Relaxed structures from a DFT study of gaseous GeMe2(vinyl); name: dimethyl(vinyl)germanium

They can include metastable forms and fragments. An ion may have rearranged or come apart. Learned potentials proposed many of the starting structures.

The neutral form of GeMe2(vinyl) (4 C, 1 Ge and 9 H atoms, doublet), relaxed in ωB97X-D3(BJ):
14
pbc="F F F"
Ge -0.65 -0.456 -0.248
C 0.876 -0.622 -1.467
H 0.529 -0.687 -2.509
H 1.526 0.263 -1.367
H 1.47 -1.52 -1.243
C -1.778 1.068 -0.747
H -1.17 1.988 -0.762
H -2.594 1.202 -0.022
H -2.217 0.923 -1.745
C 1.225 -0.577 1.959
C -0.018 -0.257 1.571
H 1.973 -0.949 1.25
H 1.556 -0.476 3
H -0.728 0.099 2.33

The cation of GeMe2(vinyl) (4 C, 1 Ge and 9 H atoms, charge +1, singlet), relaxed in ωB97X-D3(BJ):
14
pbc="F F F"
Ge 0.224 -0.194 -0.201
C 1.598 -1.364 -0.817
H 1.276 -1.889 -1.728
H 2.477 -0.749 -1.08
H 1.89 -2.084 -0.04
C -0.79 0.804 -1.475
H -0.099 1.295 -2.179
H -1.405 0.097 -2.056
H -1.441 1.553 -1.008
C -1.084 0.814 2.071
C -0.12 -0.021 1.638
H -1.304 0.928 3.139
H -1.692 1.417 1.387
H 0.47 -0.609 2.349

The anion of GeMe2(vinyl) (4 C, 1 Ge and 9 H atoms, charge -1, singlet), relaxed in ωB97X-D3(BJ):
14
pbc="F F F"
Ge 0.345 1.208 -0.131
C 1.665 -0.3 -0.46
H 2.224 -0.104 -1.393
H 2.404 -0.376 0.357
H 1.153 -1.276 -0.558
C -0.913 0.763 -1.672
H -0.469 1.082 -2.632
H -1.125 -0.321 -1.729
H -1.872 1.299 -1.557
C -0.402 -0.703 2.112
C -0.76 0.293 1.28
H 0.584 -1.182 2.04
H -1.063 -1.091 2.904
H -1.772 0.707 1.44
